Relaxed structures: Mg3Sn on amorphous HfSiO4

The learned potential PET-MAD made the oxide and the electrode by melting and quenching. DFT then relaxed the atoms toward forces of 0.1 eV/Å.

A periodic stack of oxide and electrode (Hf19Mg38O76Si19Sn12), relaxed in r2SCAN:
164
Lattice="10.5 0 0 0 10.5 0 0 0 26.9317" pbc="T T T"
O 6.339 2.22 0.192
O 0.866 1.212 0.447
O 2.174 9.408 0.384
Si 9.892 1.94 0.528
O 7.267 7.651 0.486
O 4.521 6.757 0.763
O 5.186 9.489 0.795
Hf 9.292 8.644 0.91
O 6.114 4.883 1.103
O 10.293 7.014 1.296
Hf 5.651 1.077 1.539
Si 6.436 8.674 1.452
O 3.352 4.413 1.635
Si 4.643 5.397 1.66
O 7.575 9.841 1.673
O 3.561 1.153 1.788
O 8.748 4.968 1.948
O 9.291 2.188 2.02
Hf 1.769 10.419 2.049
O 10.211 9.935 2.24
Hf 7.345 3.602 2.277
Si 9.606 6.191 2.521
O 5.244 2.873 2.612
O 7.075 1.503 2.939
Hf 3.365 2.854 2.911
O 8.62 7.492 2.977
O 6.125 8.171 2.957
O 2.405 8.91 3.14
O 4.872 5.785 3.21
Hf 8.733 0.51 3.333
O 1.774 1.312 3.644
O 0.037 5.816 3.763
Si 7.411 8.003 3.96
O 7.237 4.316 4.088
O 2.767 5.068 4.587
Si 4.146 5.934 4.638
O 7.845 9.451 4.553
Si 2.662 8.541 4.705
O 3.655 2.245 4.947
O 3.945 7.522 4.919
Si 2.498 1.08 5.132
O 9.196 1.216 5.102
O 7.123 6.871 5.056
Si 6.883 5.282 5.319
O 2.964 10.034 5.334
O 1.431 7.726 5.368
Hf 1.025 5.773 5.479
O 5.249 5.13 5.624
O 10.29 3.969 5.846
O 1.521 1.475 6.347
Mg 7.762 10.35 6.463
Mg 4.339 3.238 6.587
O 7.783 4.869 6.589
Hf 10.151 1.944 6.719
Si 9.345 4.675 7.017
O 10.144 6.089 7.165
Sn 5.195 0.663 8.038
O 9.405 3.455 8.087
Sn 2.88 5.284 8.109
Mg 0.579 7.045 8.742
Mg 3.68 8.564 8.728
Mg 2.116 0.984 8.9
Mg 9.608 10.381 9.008
Sn 5.497 6.264 9.44
Mg 4.267 3.239 9.607
Mg 6.76 8.998 9.699
Mg 9.978 2.732 9.941
Mg 7.198 4.112 10.478
Sn 7.606 1.178 10.834
Mg 2.773 6.109 10.838
Sn 9.346 8.081 10.827
Mg 4.623 0.505 10.894
Mg 1.771 9.259 11.076
Sn 4.622 8.16 11.695
Mg 10.062 5.265 11.807
Mg 2.129 1.986 11.917
Mg 9.949 0.43 12.348
Mg 7.217 6.673 12.404
Mg 4.906 3.385 12.55
Mg 8.232 2.98 13.066
Mg 6.802 9.905 13.124
Sn 2.139 4.75 13.182
Sn 4.219 0.742 13.747
Mg 9.501 8.348 13.73
Mg 4.347 6.448 14.014
Mg 0.378 2.845 14.334
Mg 1.559 0.035 14.55
Sn 6.468 4.626 14.654
Mg 9.321 5.51 14.779
Mg 3.512 3.246 15.286
Mg 9.084 0.283 15.442
Mg 6.986 7.646 15.4
Mg 6.092 1.44 15.768
Mg 1.818 6.312 15.751
Mg 4.189 9.142 15.824
Mg 8.549 3.079 16.414
Mg 9.733 7.874 16.909
Mg 0.984 1.967 17.249
Sn 1.541 9.591 17.267
Sn 10.403 4.982 17.715
Mg 6.902 9.806 17.752
Sn 2.97 4.418 17.889
Mg 3.762 0.73 18.262
Mg 1.763 7.125 18.75
O 5.904 6.418 19.288
O 6.655 9.222 19.676
Mg 1.649 3.204 20.111
O 3.979 0.225 20.213
Si 6.44 7.643 20.154
Hf 4.406 5.768 20.538
O 2.352 6.581 20.598
O 5.325 3.998 20.718
O 7.79 7.224 20.984
O 9.671 9.184 20.978
O 7.943 3.129 21.107
O 5.128 7.878 21.121
Si 2.935 0.645 21.381
O 6.107 1.423 21.417
O 10.294 6.61 21.411
Hf 5.653 10.021 21.368
O 1.599 10.315 21.393
Si 6.354 3.05 21.477
Si 9.19 7.772 21.526
O 2.652 2.228 21.645
O 1.244 4.424 21.689
Si 1.292 6.057 21.706
O 0.025 1.852 22.167
O 4.16 5.68 22.518
Hf 10.425 10.283 22.477
O 3.932 0.112 22.68
Hf 8.657 2.33 22.762
O 6.611 9.224 22.95
O 6.471 3.329 23.118
Hf 1.406 3.04 23.224
O 1.629 6.518 23.238
O 9.104 8.173 23.2
O 1.044 9.178 23.933
O 9.91 3.577 24.027
Si 7.623 8.521 23.962
Si 3.698 0.631 24.224
O 2.193 1.307 24.278
Hf 3.526 5.787 24.3
O 2.435 4.154 24.432
O 10.157 0.678 24.627
O 7.798 1.79 24.654
O 7.349 7.108 24.657
O 4.818 1.604 24.751
Hf 0.55 7.354 24.787
Hf 6.154 3.015 25.088
Si 8.648 0.54 25.213
O 4.848 7.307 25.205
O 7.928 9.591 25.178
O 3.436 9.884 25.229
O 5.09 4.741 25.324
Si 9.377 4.32 25.417
O 10.018 5.79 25.424
O 7.735 4.487 25.593
Hf 1.292 10.329 25.605
O 2.294 7.09 25.683
Hf 6.366 6.169 26.075
O 10.367 8.812 26.183
O 9.866 3.313 26.613
Hf 3.724 8.262 26.559
O 8.901 0.785 26.813

A periodic stack of oxide and electrode (Hf19Mg38O76Si19Sn12), relaxed in r2SCAN:
164
Lattice="10.5 0 0 0 10.5 0 0 0 27.0322" pbc="T T T"
Hf 9.635 4.093 0.162
O 1.151 3.881 0.333
O 2.339 9.623 0.448
O 8.667 0.342 0.63
O 3.631 4.541 0.579
O 1.387 6.844 0.554
O 4.864 0.064 0.708
O 3.006 1.926 0.983
Hf 5.373 8.598 0.992
Si 2.506 3.515 1.094
O 7.225 8.204 1.186
Hf 0.909 8.671 1.383
O 9.742 2.491 1.681
Hf 8.313 6.645 1.685
Si 9.491 0.922 1.892
O 5.464 3.085 2.115
O 9.296 4.848 2.105
O 6.628 5.611 2.126
Hf 4.573 1.392 2.244
O 0.309 0.064 2.264
O 2.422 3.702 2.691
O 9.764 7.834 2.705
O 4.596 8.146 2.748
Si 6.125 4.328 2.964
O 8.6 1.024 3.301
O 2.203 9.07 3.316
O 6.001 0.374 3.371
Hf 9.3 3.444 3.599
O 7.375 3.635 3.708
O 3.522 1.123 3.949
Si 3.531 8.308 3.908
Si 7.465 0.122 4.084
O 0.787 2.182 4.126
Si 1.659 3.592 4.086
O 5.006 4.774 4.074
O 7.904 9.069 4.076
O 0.497 4.713 4.219
Si 9.377 8.35 4.241
Hf 1.362 0.205 4.324
O 3.025 6.981 4.696
O 10.373 9.499 4.764
O 4.181 9.28 5.1
O 2.761 3.74 5.226
O 9.279 7.029 5.154
Hf 5.105 0.963 5.401
Si 4.308 4.195 5.407
O 7.085 0.691 5.543
O 9.241 3.679 5.641
O 5.089 2.863 5.893
Hf 10.066 5.467 6.082
Si 2.95 6.557 6.285
O 2.061 10.289 6.25
O 4.18 5.45 6.488
Si 3.426 9.463 6.601
O 1.489 5.993 6.677
O 4.488 0.085 7.148
O 3.266 7.941 7.122
Mg 9.111 2.564 7.327
Mg 1.179 1.016 8.057
Mg 5.385 4.677 8.585
Sn 8.452 5.134 8.653
Mg 0.957 5.531 8.883
Mg 4.758 0.995 9.064
Sn 2.812 3.349 9.131
Mg 9.086 7.949 9.148
Mg 6.021 7.945 9.435
Sn 7.48 10.414 9.686
Mg 7.224 2.77 9.957
Mg 10.201 2.844 10.292
Sn 3.589 9.174 10.433
Mg 3.695 6.208 10.488
Sn 10.429 10.278 10.536
Mg 1.154 7.721 10.816
Mg 2.551 1.275 11.028
Mg 6.587 5.694 11.113
Mg 4.73 3.319 11.317
Mg 9.439 5.642 11.337
Mg 1.752 4.38 11.757
Mg 7.803 8.497 11.866
Mg 5.369 0.327 12.149
Mg 8.351 0.964 12.292
Mg 7.352 3.525 12.919
Mg 5.031 7.788 12.991
Mg 0.633 1.544 13.139
Mg 2.34 9.497 13.111
Sn 0.534 6.878 13.522
Mg 9.955 4.033 13.754
Mg 9.972 9.487 13.777
Sn 5.119 4.991 13.863
Mg 3.387 2.108 13.956
Mg 7.957 6.456 14.016
Mg 2.468 5.221 14.663
Mg 7.098 9.312 14.836
Sn 6.03 1.602 14.924
Sn 4.222 9.476 15.202
Mg 8.981 1.45 15.28
Mg 1.502 0.208 15.779
Sn 1.159 3.002 15.89
Mg 7.372 4.181 15.863
Mg 1.938 7.831 16.026
Mg 10.198 5.671 16.127
Mg 4.967 6.779 16.172
Mg 4.266 3.569 16.415
Mg 9.659 8.952 16.576
Sn 7.727 6.886 17.027
Sn 2.24 5.363 17.688
Mg 10.27 6.802 18.918
O 0.176 0.579 20.21
O 0.387 8.264 20.165
O 10.088 3.198 20.759
O 9.887 5.9 20.796
Si 0.029 9.654 20.944
O 7.637 4.298 20.95
O 4.757 2.408 21.096
Si 0.403 1.877 21.211
O 2.005 2.176 21.236
Si 9.206 4.479 21.284
O 9.039 9.284 21.547
Si 3.464 1.836 21.875
Hf 5.932 3.828 21.864
Hf 0.499 7.233 22.031
O 3.523 0.236 22.168
O 2.511 7.544 22.202
O 4.686 5.261 22.265
O 0.981 9.409 22.283
O 10.306 1.259 22.607
O 9.341 4.53 22.921
O 1.252 5.495 22.924
O 3.564 2.643 23.3
Hf 3.287 6.086 23.34
Hf 2.891 9.311 23.304
Hf 8.411 9.085 23.37
O 6.757 10.216 23.482
O 7.198 7.523 23.584
O 6.58 3.453 23.652
O 0.917 3.116 23.843
Si 0.215 4.523 23.771
O 9.977 7.663 23.795
O 4.47 7.785 23.855
Hf 0.46 1.285 24.468
Si 5.93 7.452 24.574
O 1.843 10.252 24.741
Si 3.312 3.053 24.831
O 3.108 4.678 24.902
Si 6.066 10.287 24.918
O 9.214 10.342 24.881
O 4.455 10.468 24.886
O 2.03 7.106 24.986
O 5.813 5.962 25.214
O 10.408 5.062 25.268
O 2.222 2.062 25.545
Hf 6.222 4.002 25.466
O 6.207 8.756 25.624
O 4.662 2.747 25.698
Hf 0.089 7.149 25.739
O 6.958 0.848 25.808
O 9.631 2.03 25.903
Si 8.57 0.774 26.093
Hf 3.194 0.473 26.425
O 7.736 3.731 26.604
Hf 2.951 6.11 26.604
O 10.235 8.721 26.874
O 9.124 6.192 26.983
O 4.313 7.383 26.978

A periodic stack of oxide and electrode (Hf19Mg38O76Si19Sn12), relaxed in r2SCAN:
164
Lattice="10.5 0 0 0 10.5 0 0 0 26.6071" pbc="T T T"
O 5.605 9.937 0.062
O 2.976 5.7 0.324
Hf 0.828 2.417 0.396
O 9.407 2.337 0.461
Hf 10.334 6.83 0.816
O 8.039 10.278 0.835
Si 2.069 9.508 0.856
O 5.019 7.531 1.111
O 1.3 8.146 1.193
Si 4.998 9.136 1.323
O 1.088 0.253 1.491
O 8.753 7.676 1.469
O 3.487 9.61 1.663
Hf 3.998 6.105 1.872
O 2.109 2.876 2.007
O 0.1 5.332 2.149
O 7.318 3.212 2.19
O 4.608 4.087 2.36
Hf 8.072 9.214 2.492
O 5.968 9.393 2.614
Si 3.434 2.89 2.86
O 4.384 1.608 2.996
Si 6.185 4.038 2.977
Si 0.457 0.296 3.059
O 6.346 5.694 3.111
O 10.117 1.659 3.236
O 2.884 6.749 3.347
O 9.93 9.557 3.361
Si 10.314 5.307 3.71
O 7.485 0.548 3.785
Hf 8.322 2.301 3.846
O 1.701 0.157 4.072
Hf 5.425 0.412 4.14
O 8.727 5.148 4.05
O 7.948 7.721 4.103
Si 7.446 6.204 4.276
O 0.354 6.749 4.346
O 3.145 3.467 4.358
O 6.379 3.417 4.459
O 0.589 4.146 4.543
O 4.073 9.557 4.604
Si 1.99 6.922 4.679
Mg 9.715 8.364 5.037
Si 2.609 9.854 5.168
Si 2.025 4.121 5.328
O 1.927 8.369 5.382
O 2.371 5.687 5.657
O 8.339 2.542 5.821
O 6.869 5.885 5.757
O 5.223 1.187 5.907
O 2.58 0.225 6.534
Hf 6.946 3.88 6.564
O 2.121 3.224 6.66
Hf 3.813 1.994 7.006
O 5.065 3.594 7.21
Mg 9.138 1.738 7.514
Mg 7.302 7.093 7.488
Sn 9.132 9.359 7.555
Mg 1.323 10.355 8.093
Sn 9.219 5.043 8.185
Mg 1.26 3.694 8.457
Mg 4.821 4.15 9.179
Mg 10.463 7.491 9.458
Mg 2.733 6.284 9.615
Sn 7.61 2.896 9.657
Sn 3.341 1.495 9.83
Sn 5.258 7.778 9.807
Mg 0.142 1.594 10.231
Mg 8.113 9.264 10.205
Mg 7.258 5.831 10.395
Mg 2.781 9.077 10.665
Mg 5.423 0.025 11.037
Mg 9.944 4.514 11.03
Mg 2.488 3.851 11.251
Mg 5.557 3.002 11.908
Mg 8.294 1.272 12.037
Mg 0.157 9.755 12.038
Mg 4.488 5.932 12.123
Sn 9.135 7.202 12.175
Mg 1.517 6.72 12.35
Mg 6.47 8.174 12.746
Mg 2.981 1.107 12.865
Sn 0.382 2.587 13.115
Mg 7.169 5.233 13.486
Mg 3.705 8.757 13.707
Mg 6.029 0.665 13.836
Mg 2.513 4.172 14.331
Mg 10.071 5.362 14.351
Mg 8.739 9.725 14.422
Mg 8.359 2.673 14.698
Sn 1.193 9.835 14.731
Mg 5.44 3.243 15.117
Sn 1.926 6.87 15.277
Mg 4.803 6.248 15.397
Sn 6.056 8.825 15.616
Mg 3.786 0.477 15.863
Mg 0.728 1.858 16.164
Mg 7.598 5.186 16.421
Mg 6.989 0.901 16.729
Sn 3.237 3.11 16.904
Mg 0.819 4.847 17.302
Sn 8.902 2.918 17.646
O 1.419 5.522 19.119
Mg 2.93 3.979 19.562
O 0.507 8.238 19.711
Si 0.65 6.639 20.003
O 9.655 6.099 20.31
Mg 8.107 2.986 20.416
O 8.797 9.642 20.441
O 6.103 9.799 20.392
O 3.406 0.301 20.459
O 0.79 0.134 20.736
Si 10.368 9.302 20.796
O 1.935 2.595 20.92
O 4.081 8.211 20.895
Si 4.553 9.752 20.992
Si 2.103 0.986 21.185
Si 7.425 9.203 21.184
O 3.362 4.815 21.412
O 1.479 6.551 21.442
O 7.147 4.482 21.477
O 7.391 7.585 21.515
O 9.767 3.563 21.749
Hf 8.49 5.852 21.867
O 5.225 2.371 21.966
O 7.901 1.84 22.149
Hf 1.334 4.388 22.071
Hf 3.565 6.778 22.157
O 10.296 8.601 22.275
O 4.724 10.21 22.543
Hf 5.511 4.112 22.713
O 7.243 9.69 22.746
O 2.226 0.757 22.886
Si 9.177 2.509 22.883
O 5.308 6.279 22.948
O 10.289 5.597 23.047
O 10.277 1.347 23.084
Hf 6.213 1.142 23.193
O 2.55 8.315 23.257
Hf 0.771 7.379 23.494
O 1.618 3.217 23.654
O 2.266 5.764 23.653
Hf 6.675 7.885 23.721
Si 1.173 1.635 23.831
O 8.009 6.342 23.832
O 8.96 3.221 24.332
Hf 3.587 9.767 24.285
O 4.35 3.951 24.476
O 4.952 8.447 24.509
O 4.519 1.175 24.625
Hf 9.337 5.231 25.036
O 7.28 0.842 25.108
Hf 2.518 4.625 25.333
O 7.543 8.685 25.318
O 1.052 1.291 25.366
O 0.087 7.062 25.355
Si 4.526 2.589 25.463
O 2.442 9.637 25.911
O 0.649 4.239 25.989
Hf 7.659 2.778 26.135
Si 7.165 10.036 26.098
O 3.039 2.822 26.157
O 7.837 4.713 26.167
O 5.68 2.678 26.568

A periodic stack of oxide and electrode (Hf19Mg38O76Si19Sn12), relaxed in r2SCAN:
164
Lattice="10.5 0 0 0 10.5 0 0 0 26.4549" pbc="T T T"
O 8.816 2.589 0.019
O 3.522 3.86 0.014
Hf 3.562 5.769 0.2
O 9.341 6.953 0.296
Si 10.233 1.97 0.402
O 3.176 0.166 0.52
Hf 4.624 2.106 0.614
O 10.105 0.348 0.679
O 6.285 3.174 0.665
O 1.444 5.381 0.741
Si 7.818 3.318 1.093
Hf 0.6 7.218 1.127
O 8.312 4.79 1.347
O 6.81 7.967 1.325
O 5.772 0.803 1.808
O 0.284 2.612 1.808
O 9.388 8.822 1.849
Hf 2.057 3.808 1.89
O 1.4 9.186 1.887
Si 2.957 9.862 1.936
O 3.388 2.455 2.103
O 4.059 8.719 2.081
Si 10.439 10.002 2.072
Hf 8.293 6.611 2.201
O 3.501 5.461 2.299
O 8.054 2.292 2.468
Si 6.651 1.481 2.97
O 10.2 6.504 2.963
O 2.818 0.256 3.262
Hf 5.665 8.667 3.317
O 10.393 0.417 3.361
O 7.342 5.524 3.588
O 1.08 4.06 3.665
O 5.895 2.56 3.84
O 7.68 8.075 3.803
O 7.13 0.233 3.92
Hf 10.066 2.493 3.859
Si 3.755 5.882 3.899
O 4.919 7.006 3.974
O 2.288 6.435 4.406
O 4.098 4.553 4.744
Hf 0.532 5.64 4.748
O 4.771 9.804 4.657
Si 3.437 0.204 4.773
O 9.265 4.192 4.755
Si 7.917 5.141 5.015
O 0.971 1.923 5.136
Si 8.529 8.169 5.192
O 10.062 8.69 5.234
O 9.009 1.146 5.412
O 3.649 1.694 5.399
Si 7.54 0.415 5.532
Hf 5.312 3.198 5.611
O 8.693 6.543 5.641
Hf 0.364 0.014 5.712
O 2.314 9.96 5.72
O 6.851 4.428 5.957
O 7.705 9.342 6.039
O 6.463 1.288 6.373
Hf 2.232 2.911 6.522
O 1.043 4.582 6.478
O 4.06 3.4 7.267
Mg 2.891 9.6 7.971
Mg 5.942 0.88 8.299
Sn 0.854 1.151 8.412
Mg 0.108 4.421 8.354
Mg 4.642 3.926 9.098
Sn 7.697 4.323 9.258
Mg 8.047 7.217 9.475
Mg 9.034 1.888 9.846
Mg 2.75 7.186 10.121
Sn 7.68 9.95 10.09
Mg 3.064 1.453 10.303
Mg 10.467 9.202 10.252
Sn 2.169 4.482 10.554
Mg 5.008 9.155 10.567
Mg 10.083 5.812 11.143
Mg 6.061 1.707 11.249
Mg 6.047 5.735 11.161
Mg 8.104 3.688 12.083
Mg 0.652 2.934 12.423
Mg 2.203 9.096 12.458
Mg 8.91 0.419 12.594
Mg 4.24 3.85 12.727
Mg 7.733 7.899 12.688
Mg 4.597 7.358 13.17
Sn 3.239 1.108 13.309
Mg 1.934 5.938 13.26
Sn 5.793 9.995 13.827
Mg 9.637 5.192 14.034
Mg 10.46 8.15 14.055
Mg 6.766 2.175 14.255
Mg 6.624 5.359 14.319
Sn 9.637 2.369 14.897
Mg 0.998 0.251 15.063
Mg 2.41 3.098 15.324
Mg 8.502 9.975 15.318
Mg 2.82 8.498 15.495
Mg 3.913 5.708 15.614
Mg 5.884 7.931 15.838
Sn 8.597 7.002 15.972
Mg 4.58 0.807 16.095
Sn 5.514 3.518 16.32
Mg 0.839 5.624 16.424
Mg 8.337 4.129 16.75
Mg 0.268 8.644 17.307
Sn 0.674 2.885 17.62
Sn 2.31 0.203 17.694
Sn 2.791 6.895 18.159
Mg 3.454 3.878 18.386
O 10.177 8.353 19.353
O 6.222 1.234 19.928
O 7.843 9.608 19.87
Si 1.03 7.451 20.009
O 4.283 3.128 20.097
Mg 0.878 1.5 20.187
Mg 3.096 9.664 20.227
Si 9.335 9.287 20.41
Si 5.697 2.583 20.693
Si 6.674 10.391 20.702
O 0.447 6.157 20.811
O 10.2 0.06 20.934
O 6.894 3.655 20.917
O 5.302 9.406 20.859
O 1.392 3.237 21.18
O 1.606 8.542 21.161
O 2.505 0.732 21.282
O 9.375 8.437 21.822
Hf 3.138 2.469 21.887
O 7.241 0.181 22.175
O 5.2 2.163 22.225
O 4.244 7.335 22.191
Hf 0.934 4.913 22.275
Si 5.335 8.547 22.289
O 3.004 4.901 22.369
O 6.759 7.858 22.464
Hf 0.515 9.556 22.719
Hf 7.153 4.209 22.791
O 8.632 5.54 22.944
Si 4.106 5.909 22.991
O 5.504 5.186 23.247
Hf 8.426 7.442 23.372
O 4.992 9.67 23.421
O 0.391 0.81 23.586
O 0.251 3.564 23.611
O 1.021 6.562 23.648
O 2.571 2.208 23.793
O 7.399 2.683 23.916
Hf 6.652 0.874 23.973
O 2.245 8.943 24.017
Si 0.983 2.228 24.137
O 9.836 8.693 24.267
O 3.478 6.421 24.451
Si 2.075 7.371 24.526
Hf 3.838 9.943 25.118
O 4.953 1.103 25.224
O 7.396 7.673 25.204
O 7.794 10.416 25.205
O 0.883 2.206 25.78
O 4.994 8.649 25.903
Hf 8.963 8.969 26.135
O 2.195 7.5 26.155
Si 6.168 7.604 26.303
O 5.482 6.164 26.447

A periodic stack of oxide and electrode (Hf19Mg38O76Si19Sn12), relaxed in r2SCAN:
164
Lattice="10.5 0 0 0 10.5 0 0 0 27.2959" pbc="T T T"
Hf 8.185 6.026 0.126
O 1.395 9.75 0.058
O 10.075 2.763 0.19
O 4.379 8.223 0.323
O 6.814 4.649 0.393
Si 5.533 3.734 0.704
O 4.142 4.661 0.914
O 9.334 10.491 1.194
Hf 0.766 6.618 1.412
O 2.89 6.613 1.607
O 7.473 7.286 1.65
Si 1.627 9.834 1.707
Hf 7.739 9.261 1.809
Hf 9.904 1.847 1.873
O 9.556 5.654 1.897
Si 4.557 8.792 1.905
O 5.873 9.775 1.887
O 5.692 2.923 2.063
O 0.633 8.582 2.117
O 1.576 4.561 2.171
Si 3.12 5.097 2.178
O 3.149 9.552 2.159
O 1.186 0.812 2.272
O 8.088 2.047 2.599
O 4.911 7.74 3.094
Si 6.87 2.94 3.193
O 7.338 4.489 3.421
O 1.056 6.64 3.532
O 8.67 8.542 3.539
O 3.817 4.821 3.586
Hf 7.798 6.402 3.613
O 0.09 2.69 3.675
Hf 0.273 4.771 3.882
Hf 0.064 8.217 4.294
O 1.202 9.798 4.314
Hf 1.38 1.221 4.515
O 6.227 2.253 4.491
O 9.412 6.091 4.71
O 3.162 1.758 4.976
Hf 4.883 7.748 5.12
O 4.384 9.689 5.125
O 1.7 4.486 5.165
Si 3.252 4.974 5.155
O 6.675 6.807 5.228
O 3.407 6.541 5.491
Hf 4.88 2.265 5.879
O 4.216 4.091 6.081
O 0.446 0.872 6.334
O 0.166 8.536 6.344
Si 4.01 9.84 6.706
O 2.432 9.79 7.004
Mg 7.39 5.985 7.138
Si 0.804 9.905 7.148
O 4.741 8.468 7.215
O 4.639 0.734 7.282
Mg 10.171 2.191 7.74
Sn 7.41 3.13 7.842
Mg 10.381 7.196 7.895
Mg 5.475 1.318 9.027
Sn 1.151 4.793 8.981
Mg 5.221 7.783 8.991
Sn 10.439 9.755 9.622
Mg 8.085 7.623 9.742
Mg 5.801 4.619 9.893
Mg 8.414 1.232 10.119
Mg 9.155 4.197 10.265
Mg 1.063 1.848 10.387
Sn 3.352 6.357 10.689
Sn 6.369 9.806 10.838
Mg 0.288 6.934 11.028
Sn 3.856 2.413 11.129
Mg 3.456 9.853 11.473
Mg 1.651 4.322 11.896
Sn 7.481 5.704 12.024
Mg 5.316 7.681 12.594
Mg 0.622 9.664 12.697
Mg 9.577 2.502 12.829
Mg 4.76 4.625 12.848
Mg 8.254 8.422 12.751
Mg 5.883 0.795 13.329
Mg 2.3 1.571 13.382
Mg 2.337 7.016 13.433
Mg 9.897 5.401 13.71
Mg 3.775 9.476 14.715
Mg 8.837 0.299 14.915
Mg 10.156 8.065 15.098
Mg 4.644 6.525 15.451
Mg 0.759 3.029 15.621
Mg 8.343 3.488 15.668
Sn 6.679 8.826 15.689
Mg 1.227 0.022 15.95
Mg 3.7 2.052 15.976
Sn 10.405 5.632 16.619
Mg 6.489 1.103 16.658
Mg 7.655 6.35 16.736
Sn 5.71 4.099 16.785
Mg 2.106 7.696 16.828
Sn 9.512 1.521 17.53
Mg 2.722 4.762 17.644
Sn 4.098 9.993 17.55
Mg 9.655 9.128 17.719
Mg 4.733 7.064 18.297
Mg 1.692 1.875 18.384
Mg 4.551 2.49 18.806
O 9.824 9.257 19.762
O 5.129 6.215 20.047
O 7.94 7.242 20.096
O 1.715 1.247 20.5
Hf 3.65 4.991 20.714
Si 9.177 8.079 20.697
Hf 10.346 0.513 20.821
O 3.751 2.939 20.834
O 7.656 4.235 21.041
Hf 6.775 5.982 21.174
O 10.351 7.11 21.194
O 9.293 2.07 21.275
O 2.015 5.717 21.364
Si 2.928 1.695 21.536
O 10.209 4.513 21.731
Si 8.916 3.555 21.794
O 4.011 0.549 21.879
O 8.659 9.02 21.949
Si 0.536 5.883 21.976
O 5.094 5.461 22.451
O 6.086 8.983 22.5
O 0.385 10.389 22.63
O 7.543 6.809 22.823
O 2.222 2.098 22.94
Si 7.525 8.41 22.946
O 6.739 1.379 23.246
Hf 5.287 0.096 23.28
O 8.466 3.424 23.386
O 3.23 4.301 23.642
O 0.629 6.218 23.556
Si 4.751 4.843 23.925
Si 7.144 2.703 24.089
Si 2.228 3.145 24.172
O 5.851 3.669 24.151
Si 0.687 10.155 24.185
O 0.712 3.529 24.467
O 7.831 8.922 24.462
O 2.264 10.152 24.532
O 4.534 0.917 24.948
O 0.113 8.721 24.864
O 10.323 0.611 25.257
O 4.598 5.7 25.295
O 5.392 9.097 25.3
Hf 0.576 6.764 25.408
O 7.818 2.446 25.53
O 2.804 2.699 25.626
Hf 9.657 3.236 25.635
O 2.54 7.717 25.675
Si 6.885 8.589 25.754
O 9.456 5.225 25.978
Hf 3.455 9.596 26.025
Si 4.037 1.831 26.192
O 7.033 7.051 26.182
Hf 9.913 9.67 26.658
O 5.188 2.78 26.768
Hf 3.564 6.456 26.82
O 1.596 5.785 26.892
O 7.749 9.382 26.939
O 9.989 7.554 27.127
O 3.588 0.687 27.225
